Relaxed crystal structures

Sc3Ge2N4 (P-3m1), relaxed in r2SCAN:
{"group": "P-3m1", "cell": {"a": 3.131, "c": 14.039}, "sites": [["Sc", "1a", 0, 0, 0], ["N", "2d", "1/3", "2/3", 0.0959], ["Sc", "2d", "2/3", "1/3", 0.1806], ["N", "2c", 0, 0, 0.287], ["Ge", "2d", "1/3", "2/3", 0.3672]]}

Sc6Ge3N8 (P-3m1), no spin, relaxed in r2SCAN:
{"group": "P-3m1", "cell": {"a": 6.307, "c": 13.548}, "sites": [["Sc", "1a", 0, 0, 0], ["Sc", "3e", 0.5, 0, 0], ["N", "2d", "2/3", "1/3", 0.0986], ["N", "6i", 0.1654, 0.8346, 0.0954], ["Sc", "2d", "1/3", "2/3", 0.1877], ["Sc", "6i", 0.8303, 0.1697, 0.1942], ["N", "2c", 0, 0, 0.2905], ["N", "6i", 0.4902, 0.5098, 0.2848], ["Ge", "6i", 0.1753, 0.8247, 0.3696]]}

Sc2GeN2 (P4/nmm), relaxed in r2SCAN:
{"group": "P4/nmm", "origin": 2, "cell": {"a": 3.17, "c": 13.674}, "sites": [["Ge", "2c", 0.25, 0.25, 0.1091], ["N", "2c", 0.25, 0.25, 0.2571], ["Sc", "2c", 0.75, 0.75, 0.2559], ["Sc", "2c", 0.25, 0.25, 0.4185], ["N", "2c", 0.75, 0.75, 0.4169]]}

Sc2GeN2 (P4/nmm), no spin, relaxed in r2SCAN:
{"group": "P4/nmm", "origin": 2, "cell": {"a": 3.12, "c": 14.834}, "sites": [["Ge", "2c", 0.25, 0.25, 0.0592], ["Sc", "2c", 0.25, 0.25, 0.2705], ["N", "2c", 0.75, 0.75, 0.2749], ["N", "2c", 0.25, 0.25, 0.4227], ["Sc", "2c", 0.75, 0.75, 0.4229]]}

Sc3GeN3 (P4/mmm), relaxed in r2SCAN:
{"group": "P4/mmm", "cell": {"a": 3.15, "c": 9.105}, "sites": [["Ge", "1a", 0, 0, 0], ["N", "2g", 0, 0, 0.2583], ["Sc", "2h", 0.5, 0.5, 0.2549], ["Sc", "1b", 0, 0, 0.5], ["N", "1d", 0.5, 0.5, 0.5]]}

Sc3GeN3 (P21/m), relaxed in r2SCAN:
{"group": "P2_1/m", "cell": {"a": 4.478, "b": 4.436, "c": 9.371, "beta": 97.46}, "sites": [["Ge", "2e", 0.1936, 0.25, 0.0333], ["N", "2e", 0.1753, 0.25, 0.2552], ["Sc", "2e", 0.6877, 0.25, 0.2555], ["Sc", "2e", 0.1879, 0.75, 0.2626], ["N", "2e", 0.6876, 0.75, 0.2689], ["Sc", "2e", 0.2505, 0.25, 0.5014], ["N", "2e", 0.7487, 0.25, 0.5014]]}

ScGe3 (Cmcm), relaxed in PBEsol:
{"group": "Cmcm", "cell": {"a": 3.857, "b": 19.483, "c": 3.823}, "sites": [["Sc", "4c", 0, 0.4209, 0.25], ["Ge", "4c", 0, 0.0434, 0.25], ["Ge", "4c", 0, 0.686, 0.25], ["Ge", "4c", 0, 0.8145, 0.25]]}

Sc27GeN25 (P4mm), relaxed in r2SCAN:
{"group": "P4mm", "cell": {"a": 4.488, "c": 31.528}, "sites": [["Sc", "1a", 0, 0, 0], ["Ge", "1b", 0.5, 0.5, 0.0136], ["Sc", "2c", 0.5, 0, 0.07], ["N", "1a", 0, 0, 0.0682], ["Sc", "1a", 0, 0, 0.141], ["Sc", "1b", 0.5, 0.5, 0.1445], ["N", "2c", 0.5, 0, 0.1382], ["Sc", "2c", 0.5, 0, 0.2135], ["N", "1a", 0, 0, 0.2112], ["N", "1b", 0.5, 0.5, 0.211], ["Sc", "1a", 0, 0, 0.2841], ["Sc", "1b", 0.5, 0.5, 0.2846], ["N", "2c", 0.5, 0, 0.2828], ["Sc", "2c", 0.5, 0, 0.3553], ["N", "1a", 0, 0, 0.3545], ["N", "1b", 0.5, 0.5, 0.3544], ["Sc", "1a", 0, 0, 0.4263], ["Sc", "1b", 0.5, 0.5, 0.4264], ["N", "2c", 0.5, 0, 0.426], ["Sc", "2c", 0.5, 0, 0.4975], ["N", "1a", 0, 0, 0.4976], ["N", "1b", 0.5, 0.5, 0.4975], ["Sc", "1a", 0, 0, 0.5686], ["Sc", "1b", 0.5, 0.5, 0.5687], ["N", "2c", 0.5, 0, 0.5691], ["Sc", "2c", 0.5, 0, 0.6398], ["N", "1a", 0, 0, 0.6407], ["N", "1b", 0.5, 0.5, 0.6406], ["Sc", "1a", 0, 0, 0.7107], ["Sc", "1b", 0.5, 0.5, 0.7111], ["N", "2c", 0.5, 0, 0.7123], ["Sc", "2c", 0.5, 0, 0.782], ["N", "1a", 0, 0, 0.7844], ["N", "1b", 0.5, 0.5, 0.7833], ["Sc", "1a", 0, 0, 0.8523], ["Sc", "1b", 0.5, 0.5, 0.8539], ["N", "2c", 0.5, 0, 0.856], ["Sc", "2c", 0.5, 0, 0.9239], ["N", "1a", 0, 0, 0.9325], ["N", "1b", 0.5, 0.5, 0.9229]]}

Sc6GeN5 (P4mm), no spin, relaxed in r2SCAN:
{"group": "P4mm", "cell": {"a": 3.173, "c": 16.005}, "sites": [["Ge", "1a", 0, 0, 0], ["Sc", "1b", 0.5, 0.5, 0.1008], ["N", "1b", 0.5, 0.5, 0.2368], ["Sc", "1a", 0, 0, 0.2513], ["Sc", "1b", 0.5, 0.5, 0.391], ["N", "1a", 0, 0, 0.3823], ["N", "1b", 0.5, 0.5, 0.5242], ["Sc", "1a", 0, 0, 0.5322], ["Sc", "1b", 0.5, 0.5, 0.6729], ["N", "1a", 0, 0, 0.6667], ["N", "1b", 0.5, 0.5, 0.8043], ["Sc", "1a", 0, 0, 0.8134]]}

Sc10GeN9 (P4mm), no spin, relaxed in r2SCAN:
{"group": "P4mm", "cell": {"a": 4.472, "c": 12.74}, "sites": [["Ge", "1b", 0.5, 0.5, -0.0217], ["Sc", "2c", 0.5, 0, 0.1103], ["N", "1a", 0, 0, 0.1223], ["Sc", "1a", 0, 0, 0.2889], ["Sc", "1b", 0.5, 0.5, 0.3038], ["N", "2c", 0.5, 0, 0.2869], ["Sc", "2c", 0.5, 0, 0.4744], ["N", "1a", 0, 0, 0.4698], ["N", "1b", 0.5, 0.5, 0.4676], ["Sc", "1a", 0, 0, 0.6508], ["Sc", "1b", 0.5, 0.5, 0.6513], ["N", "2c", 0.5, 0, 0.6466], ["Sc", "2c", 0.5, 0, 0.8287], ["N", "1a", 0, 0, 0.8171], ["N", "1b", 0.5, 0.5, 0.8193]]}

Sc5Ge2N4 (P4mm), no spin, relaxed in r2SCAN:
{"group": "P4mm", "cell": {"a": 3.189, "c": 15.187}, "sites": [["Ge", "1a", 0, 0, 0], ["Sc", "1b", 0.5, 0.5, 0.1034], ["N", "1b", 0.5, 0.5, 0.2454], ["Sc", "1a", 0, 0, 0.2584], ["N", "1a", 0, 0, 0.3978], ["Sc", "1b", 0.5, 0.5, 0.4029], ["N", "1b", 0.5, 0.5, 0.5475], ["Sc", "1a", 0, 0, 0.548], ["N", "1a", 0, 0, 0.6905], ["Sc", "1b", 0.5, 0.5, 0.6944], ["Ge", "1a", 0, 0, 0.8243]]}

Sc27GeN24 (P4mm), relaxed in r2SCAN:
{"group": "P4mm", "cell": {"a": 4.491, "c": 31.436}, "sites": [["Sc", "1a", 0, 0, 0], ["Ge", "1b", 0.5, 0.5, 0.0111], ["Sc", "2c", 0.5, 0, 0.0696], ["N", "1a", 0, 0, 0.068], ["Sc", "1a", 0, 0, 0.1407], ["Sc", "1b", 0.5, 0.5, 0.1442], ["N", "2c", 0.5, 0, 0.138], ["Sc", "2c", 0.5, 0, 0.2134], ["N", "1a", 0, 0, 0.2113], ["N", "1b", 0.5, 0.5, 0.211], ["Sc", "1a", 0, 0, 0.2842], ["Sc", "1b", 0.5, 0.5, 0.2847], ["N", "2c", 0.5, 0, 0.283], ["Sc", "2c", 0.5, 0, 0.3555], ["N", "1a", 0, 0, 0.3549], ["N", "1b", 0.5, 0.5, 0.3548], ["Sc", "1a", 0, 0, 0.4265], ["Sc", "1b", 0.5, 0.5, 0.4267], ["N", "2c", 0.5, 0, 0.4267], ["Sc", "2c", 0.5, 0, 0.4978], ["N", "1a", 0, 0, 0.4985], ["N", "1b", 0.5, 0.5, 0.4984], ["Sc", "1a", 0, 0, 0.5687], ["Sc", "1b", 0.5, 0.5, 0.5692], ["N", "2c", 0.5, 0, 0.5703], ["Sc", "2c", 0.5, 0, 0.6402], ["N", "1a", 0, 0, 0.6424], ["N", "1b", 0.5, 0.5, 0.6418], ["Sc", "1a", 0, 0, 0.7094], ["Sc", "1b", 0.5, 0.5, 0.7132], ["N", "2c", 0.5, 0, 0.7149], ["Sc", "2c", 0.5, 0, 0.7848], ["N", "1b", 0.5, 0.5, 0.7848], ["Sc", "1a", 0, 0, 0.8591], ["Sc", "1b", 0.5, 0.5, 0.856], ["N", "2c", 0.5, 0, 0.8565], ["Sc", "2c", 0.5, 0, 0.9265], ["N", "1a", 0, 0, 0.9314], ["N", "1b", 0.5, 0.5, 0.9255]]}

Sc7GeN5 (P4mm), no spin, relaxed in r2SCAN:
{"group": "P4mm", "cell": {"a": 3.211, "c": 17}, "sites": [["Ge", "1a", 0, 0, 0], ["N", "1a", 0, 0, 0.118], ["Sc", "1b", 0.5, 0.5, 0.1194], ["Sc", "1a", 0, 0, 0.2458], ["N", "1b", 0.5, 0.5, 0.2488], ["Sc", "1b", 0.5, 0.5, 0.3794], ["Sc", "1a", 0, 0, 0.5137], ["N", "1b", 0.5, 0.5, 0.5059], ["N", "1a", 0, 0, 0.641], ["Sc", "1b", 0.5, 0.5, 0.6406], ["Sc", "1a", 0, 0, 0.7671], ["N", "1b", 0.5, 0.5, 0.7768], ["Sc", "1b", 0.5, 0.5, 0.9038]]}

Sc33GeN31 (P4mm), relaxed in r2SCAN:
{"group": "P4mm", "cell": {"a": 3.185, "c": 75.561}, "sites": [["Ge", "1a", 0, 0, 0.0001], ["N", "1a", 0, 0, 0.0266], ["Sc", "1b", 0.5, 0.5, 0.027], ["Sc", "1a", 0, 0, 0.0557], ["N", "1b", 0.5, 0.5, 0.056], ["Sc", "1b", 0.5, 0.5, 0.0857], ["Sc", "1a", 0, 0, 0.1166], ["N", "1b", 0.5, 0.5, 0.1144], ["N", "1a", 0, 0, 0.1448], ["Sc", "1b", 0.5, 0.5, 0.1459], ["Sc", "1a", 0, 0, 0.1755], ["N", "1b", 0.5, 0.5, 0.1747], ["N", "1a", 0, 0, 0.2046], ["Sc", "1b", 0.5, 0.5, 0.2051], ["Sc", "1a", 0, 0, 0.2347], ["N", "1b", 0.5, 0.5, 0.2344], ["N", "1a", 0, 0, 0.2641], ["Sc", "1b", 0.5, 0.5, 0.2644], ["Sc", "1a", 0, 0, 0.2941], ["N", "1b", 0.5, 0.5, 0.2939], ["N", "1a", 0, 0, 0.3237], ["Sc", "1b", 0.5, 0.5, 0.3238], ["Sc", "1a", 0, 0, 0.3535], ["N", "1b", 0.5, 0.5, 0.3534], ["N", "1a", 0, 0, 0.3832], ["Sc", "1b", 0.5, 0.5, 0.3833], ["Sc", "1a", 0, 0, 0.413], ["N", "1b", 0.5, 0.5, 0.4129], ["N", "1a", 0, 0, 0.4426], ["Sc", "1b", 0.5, 0.5, 0.4427], ["Sc", "1a", 0, 0, 0.4724], ["N", "1b", 0.5, 0.5, 0.4724], ["N", "1a", 0, 0, 0.5021], ["Sc", "1b", 0.5, 0.5, 0.5021], ["Sc", "1a", 0, 0, 0.5319], ["N", "1b", 0.5, 0.5, 0.5319], ["N", "1a", 0, 0, 0.5616], ["Sc", "1b", 0.5, 0.5, 0.5616], ["Sc", "1a", 0, 0, 0.5913], ["N", "1b", 0.5, 0.5, 0.5914], ["N", "1a", 0, 0, 0.6211], ["Sc", "1b", 0.5, 0.5, 0.6211], ["Sc", "1a", 0, 0, 0.6508], ["N", "1b", 0.5, 0.5, 0.6509], ["N", "1a", 0, 0, 0.6806], ["Sc", "1b", 0.5, 0.5, 0.6805], ["Sc", "1a", 0, 0, 0.7102], ["N", "1b", 0.5, 0.5, 0.7104], ["N", "1a", 0, 0, 0.7401], ["Sc", "1b", 0.5, 0.5, 0.7399], ["Sc", "1a", 0, 0, 0.7696], ["N", "1b", 0.5, 0.5, 0.7699], ["N", "1a", 0, 0, 0.7996], ["Sc", "1b", 0.5, 0.5, 0.7993], ["Sc", "1a", 0, 0, 0.829], ["N", "1b", 0.5, 0.5, 0.8294], ["N", "1a", 0, 0, 0.8592], ["Sc", "1b", 0.5, 0.5, 0.8586], ["Sc", "1a", 0, 0, 0.8882], ["N", "1b", 0.5, 0.5, 0.8891], ["N", "1a", 0, 0, 0.919], ["Sc", "1b", 0.5, 0.5, 0.9177], ["Sc", "1a", 0, 0, 0.947], ["N", "1b", 0.5, 0.5, 0.9497], ["Sc", "1b", 0.5, 0.5, 0.9783]]}

Sc35GeN31 (P4mm), relaxed in r2SCAN:
{"group": "P4mm", "cell": {"a": 4.498, "c": 40.405}, "sites": [["Sc", "1a", 0, 0, 0], ["Ge", "1b", 0.5, 0.5, 0.0093], ["Sc", "2c", 0.5, 0, 0.0544], ["N", "1a", 0, 0, 0.0531], ["Sc", "1a", 0, 0, 0.1096], ["Sc", "1b", 0.5, 0.5, 0.1124], ["N", "2c", 0.5, 0, 0.1076], ["Sc", "2c", 0.5, 0, 0.1661], ["N", "1a", 0, 0, 0.1645], ["N", "1b", 0.5, 0.5, 0.1643], ["Sc", "1a", 0, 0, 0.2212], ["Sc", "1b", 0.5, 0.5, 0.2216], ["N", "2c", 0.5, 0, 0.2202], ["Sc", "2c", 0.5, 0, 0.2768], ["N", "1a", 0, 0, 0.2761], ["N", "1b", 0.5, 0.5, 0.276], ["Sc", "1a", 0, 0, 0.3323], ["Sc", "1b", 0.5, 0.5, 0.3323], ["N", "2c", 0.5, 0, 0.3318], ["Sc", "2c", 0.5, 0, 0.3878], ["N", "1a", 0, 0, 0.3876], ["N", "1b", 0.5, 0.5, 0.3875], ["Sc", "1a", 0, 0, 0.4433], ["Sc", "1b", 0.5, 0.5, 0.4433], ["N", "2c", 0.5, 0, 0.4433], ["Sc", "2c", 0.5, 0, 0.4988], ["N", "1a", 0, 0, 0.499], ["N", "1b", 0.5, 0.5, 0.499], ["Sc", "1a", 0, 0, 0.5543], ["Sc", "1b", 0.5, 0.5, 0.5543], ["N", "2c", 0.5, 0, 0.5547], ["Sc", "2c", 0.5, 0, 0.6097], ["N", "1a", 0, 0, 0.6105], ["N", "1b", 0.5, 0.5, 0.6105], ["Sc", "1a", 0, 0, 0.665], ["Sc", "1b", 0.5, 0.5, 0.665], ["N", "2c", 0.5, 0, 0.6664], ["Sc", "2c", 0.5, 0, 0.7203], ["N", "1a", 0, 0, 0.7225], ["N", "1b", 0.5, 0.5, 0.7225], ["Sc", "1a", 0, 0, 0.7752], ["Sc", "1b", 0.5, 0.5, 0.7752], ["N", "2c", 0.5, 0, 0.7795], ["Sc", "2c", 0.5, 0, 0.8331], ["Sc", "1a", 0, 0, 0.8898], ["Sc", "1b", 0.5, 0.5, 0.8896], ["N", "2c", 0.5, 0, 0.8876], ["Sc", "2c", 0.5, 0, 0.943], ["N", "1a", 0, 0, 0.9466], ["N", "1b", 0.5, 0.5, 0.9409]]}

Sc27GeN24 (P4/mmm), relaxed in r2SCAN:
{"group": "P4/mmm", "cell": {"a": 4.483, "c": 31.479}, "sites": [["Sc", "1a", 0, 0, 0], ["Ge", "1c", 0.5, 0.5, 0], ["Sc", "4i", 0, 0.5, 0.0715], ["N", "2g", 0, 0, 0.0679], ["Sc", "2g", 0, 0, 0.1428], ["Sc", "2h", 0.5, 0.5, 0.1458], ["N", "4i", 0, 0.5, 0.1399], ["Sc", "4i", 0, 0.5, 0.2151], ["N", "2g", 0, 0, 0.2128], ["N", "2h", 0.5, 0.5, 0.2131], ["Sc", "2g", 0, 0, 0.2861], ["Sc", "2h", 0.5, 0.5, 0.2864], ["N", "4i", 0, 0.5, 0.2848], ["Sc", "4i", 0, 0.5, 0.3575], ["N", "2g", 0, 0, 0.3566], ["N", "2h", 0.5, 0.5, 0.3566], ["Sc", "2g", 0, 0, 0.4287], ["Sc", "2h", 0.5, 0.5, 0.4287], ["N", "4i", 0, 0.5, 0.4283], ["Sc", "2e", 0, 0.5, 0.5], ["N", "1b", 0, 0, 0.5], ["N", "1d", 0.5, 0.5, 0.5]]}

Sc27GeN24 (P3m1), relaxed in r2SCAN:
{"group": "P3m1", "cell": {"a": 3.191, "c": 72.01}, "sites": [["Ge", "1b", "1/3", "2/3", -0.0001], ["Sc", "1a", 0, 0, 0.0303], ["Sc", "1b", "1/3", "2/3", 0.0657], ["Sc", "1c", "2/3", "1/3", 0.1014], ["Sc", "1a", 0, 0, 0.1371], ["Sc", "1b", "1/3", "2/3", 0.173], ["Sc", "1c", "2/3", "1/3", 0.2088], ["Sc", "1a", 0, 0, 0.2446], ["Sc", "1b", "1/3", "2/3", 0.2803], ["Sc", "1c", "2/3", "1/3", 0.3159], ["N", "1c", "2/3", "1/3", 0.0461], ["N", "1a", 0, 0, 0.0826], ["N", "1b", "1/3", "2/3", 0.1189], ["N", "1c", "2/3", "1/3", 0.155], ["N", "1a", 0, 0, 0.1911], ["N", "1b", "1/3", "2/3", 0.2272], ["N", "1c", "2/3", "1/3", 0.2634], ["N", "1a", 0, 0, 0.2999], ["Sc", "1b", "1/3", "2/3", 0.3571], ["Sc", "1c", "2/3", "1/3", 0.3927], ["Sc", "1a", 0, 0, 0.4284], ["Sc", "1b", "1/3", "2/3", 0.4642], ["Sc", "1c", "2/3", "1/3", 0.5001], ["Sc", "1a", 0, 0, 0.5359], ["Sc", "1b", "1/3", "2/3", 0.5717], ["Sc", "1c", "2/3", "1/3", 0.6074], ["Sc", "1a", 0, 0, 0.6429], ["N", "1a", 0, 0, 0.3732], ["N", "1b", "1/3", "2/3", 0.4096], ["N", "1c", "2/3", "1/3", 0.4458], ["N", "1a", 0, 0, 0.482], ["N", "1b", "1/3", "2/3", 0.5181], ["N", "1c", "2/3", "1/3", 0.5542], ["N", "1a", 0, 0, 0.5904], ["N", "1b", "1/3", "2/3", 0.6269], ["Sc", "1c", "2/3", "1/3", 0.6841], ["Sc", "1b", "1/3", "2/3", 0.7196], ["Sc", "1a", 0, 0, 0.7552], ["Sc", "1c", "2/3", "1/3", 0.7909], ["Sc", "1b", "1/3", "2/3", 0.8267], ["Sc", "1a", 0, 0, 0.8626], ["Sc", "1c", "2/3", "1/3", 0.8983], ["Sc", "1b", "1/3", "2/3", 0.934], ["Sc", "1a", 0, 0, 0.9694], ["N", "1a", 0, 0, 0.6996], ["N", "1c", "2/3", "1/3", 0.7363], ["N", "1b", "1/3", "2/3", 0.7725], ["N", "1a", 0, 0, 0.8087], ["N", "1c", "2/3", "1/3", 0.8448], ["N", "1b", "1/3", "2/3", 0.8809], ["N", "1a", 0, 0, 0.9171], ["N", "1c", "2/3", "1/3", 0.9536]]}

Sc35GeN32 (P4mm), relaxed in r2SCAN:
{"group": "P4mm", "cell": {"a": 4.493, "c": 40.428}, "sites": [["Sc", "1a", 0, 0, 0], ["Ge", "1b", 0.5, 0.5, 0.0085], ["Sc", "2c", 0.5, 0, 0.0541], ["N", "1a", 0, 0, 0.0528], ["Sc", "1a", 0, 0, 0.1093], ["Sc", "1b", 0.5, 0.5, 0.1121], ["N", "2c", 0.5, 0, 0.1073], ["Sc", "2c", 0.5, 0, 0.1658], ["N", "1a", 0, 0, 0.1642], ["N", "1b", 0.5, 0.5, 0.164], ["Sc", "1a", 0, 0, 0.2209], ["Sc", "1b", 0.5, 0.5, 0.2213], ["N", "2c", 0.5, 0, 0.22], ["Sc", "2c", 0.5, 0, 0.2765], ["N", "1a", 0, 0, 0.2759], ["N", "1b", 0.5, 0.5, 0.2758], ["Sc", "1a", 0, 0, 0.3319], ["Sc", "1b", 0.5, 0.5, 0.332], ["N", "2c", 0.5, 0, 0.3316], ["Sc", "2c", 0.5, 0, 0.3875], ["N", "1a", 0, 0, 0.3873], ["N", "1b", 0.5, 0.5, 0.3873], ["Sc", "1a", 0, 0, 0.443], ["Sc", "1b", 0.5, 0.5, 0.443], ["N", "2c", 0.5, 0, 0.443], ["Sc", "2c", 0.5, 0, 0.4985], ["N", "1a", 0, 0, 0.4988], ["N", "1b", 0.5, 0.5, 0.4987], ["Sc", "1a", 0, 0, 0.554], ["Sc", "1b", 0.5, 0.5, 0.5541], ["N", "2c", 0.5, 0, 0.5545], ["Sc", "2c", 0.5, 0, 0.6096], ["N", "1a", 0, 0, 0.6103], ["N", "1b", 0.5, 0.5, 0.6102], ["Sc", "1a", 0, 0, 0.6648], ["Sc", "1b", 0.5, 0.5, 0.6652], ["N", "2c", 0.5, 0, 0.6661], ["Sc", "2c", 0.5, 0, 0.7204], ["N", "1a", 0, 0, 0.7221], ["N", "1b", 0.5, 0.5, 0.7217], ["Sc", "1a", 0, 0, 0.7743], ["Sc", "1b", 0.5, 0.5, 0.7772], ["N", "2c", 0.5, 0, 0.7784], ["Sc", "2c", 0.5, 0, 0.8328], ["N", "1b", 0.5, 0.5, 0.8329], ["Sc", "1a", 0, 0, 0.8906], ["Sc", "1b", 0.5, 0.5, 0.8882], ["N", "2c", 0.5, 0, 0.8885], ["Sc", "2c", 0.5, 0, 0.943], ["N", "1a", 0, 0, 0.9467], ["N", "1b", 0.5, 0.5, 0.9423]]}

Sc35GeN32 (P4/mmm), relaxed in r2SCAN:
{"group": "P4/mmm", "cell": {"a": 4.486, "c": 40.494}, "sites": [["Sc", "1a", 0, 0, 0], ["Ge", "1c", 0.5, 0.5, 0], ["Sc", "4i", 0, 0.5, 0.0558], ["N", "2g", 0, 0, 0.0529], ["Sc", "2g", 0, 0, 0.1112], ["Sc", "2h", 0.5, 0.5, 0.1135], ["N", "4i", 0, 0.5, 0.109], ["Sc", "4i", 0, 0.5, 0.1674], ["N", "2g", 0, 0, 0.1656], ["N", "2h", 0.5, 0.5, 0.1659], ["Sc", "2g", 0, 0, 0.2225], ["Sc", "2h", 0.5, 0.5, 0.2228], ["N", "4i", 0, 0.5, 0.2216], ["Sc", "4i", 0, 0.5, 0.278], ["N", "2g", 0, 0, 0.2773], ["N", "2h", 0.5, 0.5, 0.2774], ["Sc", "2g", 0, 0, 0.3334], ["Sc", "2h", 0.5, 0.5, 0.3335], ["N", "4i", 0, 0.5, 0.333], ["Sc", "4i", 0, 0.5, 0.3889], ["N", "2g", 0, 0, 0.3887], ["N", "2h", 0.5, 0.5, 0.3887], ["Sc", "2g", 0, 0, 0.4445], ["Sc", "2h", 0.5, 0.5, 0.4445], ["N", "4i", 0, 0.5, 0.4444], ["Sc", "2e", 0, 0.5, 0.5], ["N", "1b", 0, 0, 0.5], ["N", "1d", 0.5, 0.5, 0.5]]}

Sc35GeN32 (P3m1), relaxed in r2SCAN:
{"group": "P3m1", "cell": {"a": 3.189, "c": 92.749}, "sites": [["Ge", "1b", "1/3", "2/3", 0], ["Sc", "1a", 0, 0, 0.0236], ["Sc", "1b", "1/3", "2/3", 0.0511], ["Sc", "1c", "2/3", "1/3", 0.0788], ["Sc", "1a", 0, 0, 0.1067], ["Sc", "1b", "1/3", "2/3", 0.1345], ["Sc", "1c", "2/3", "1/3", 0.1624], ["Sc", "1a", 0, 0, 0.1904], ["Sc", "1b", "1/3", "2/3", 0.2183], ["Sc", "1c", "2/3", "1/3", 0.2462], ["Sc", "1a", 0, 0, 0.2739], ["Sc", "1b", "1/3", "2/3", 0.3016], ["Sc", "1c", "2/3", "1/3", 0.3291], ["N", "1c", "2/3", "1/3", 0.0359], ["N", "1a", 0, 0, 0.0642], ["N", "1b", "1/3", "2/3", 0.0923], ["N", "1c", "2/3", "1/3", 0.1204], ["N", "1a", 0, 0, 0.1484], ["N", "1b", "1/3", "2/3", 0.1764], ["N", "1c", "2/3", "1/3", 0.2044], ["N", "1a", 0, 0, 0.2324], ["N", "1b", "1/3", "2/3", 0.2604], ["N", "1c", "2/3", "1/3", 0.2886], ["N", "1a", 0, 0, 0.3171], ["Sc", "1a", 0, 0, 0.3612], ["Sc", "1b", "1/3", "2/3", 0.3888], ["Sc", "1c", "2/3", "1/3", 0.4164], ["Sc", "1a", 0, 0, 0.4441], ["Sc", "1b", "1/3", "2/3", 0.472], ["Sc", "1c", "2/3", "1/3", 0.4999], ["Sc", "1a", 0, 0, 0.5278], ["Sc", "1b", "1/3", "2/3", 0.5557], ["Sc", "1c", "2/3", "1/3", 0.5835], ["Sc", "1a", 0, 0, 0.6111], ["Sc", "1b", "1/3", "2/3", 0.6387], ["N", "1c", "2/3", "1/3", 0.3732], ["N", "1a", 0, 0, 0.4017], ["N", "1b", "1/3", "2/3", 0.4299], ["N", "1c", "2/3", "1/3", 0.4579], ["N", "1a", 0, 0, 0.4859], ["N", "1b", "1/3", "2/3", 0.5139], ["N", "1c", "2/3", "1/3", 0.5419], ["N", "1a", 0, 0, 0.57], ["N", "1b", "1/3", "2/3", 0.5982], ["N", "1c", "2/3", "1/3", 0.6266], ["Sc", "1c", "2/3", "1/3", 0.6706], ["Sc", "1b", "1/3", "2/3", 0.6983], ["Sc", "1a", 0, 0, 0.726], ["Sc", "1c", "2/3", "1/3", 0.7538], ["Sc", "1b", "1/3", "2/3", 0.7817], ["Sc", "1a", 0, 0, 0.8096], ["Sc", "1c", "2/3", "1/3", 0.8375], ["Sc", "1b", "1/3", "2/3", 0.8654], ["Sc", "1a", 0, 0, 0.8933], ["Sc", "1c", "2/3", "1/3", 0.9211], ["Sc", "1b", "1/3", "2/3", 0.9488], ["Sc", "1a", 0, 0, 0.9763], ["N", "1a", 0, 0, 0.6831], ["N", "1c", "2/3", "1/3", 0.7114], ["N", "1b", "1/3", "2/3", 0.7395], ["N", "1a", 0, 0, 0.7675], ["N", "1c", "2/3", "1/3", 0.7955], ["N", "1b", "1/3", "2/3", 0.8235], ["N", "1a", 0, 0, 0.8515], ["N", "1c", "2/3", "1/3", 0.8795], ["N", "1b", "1/3", "2/3", 0.9076], ["N", "1a", 0, 0, 0.9357], ["N", "1c", "2/3", "1/3", 0.9641]]}
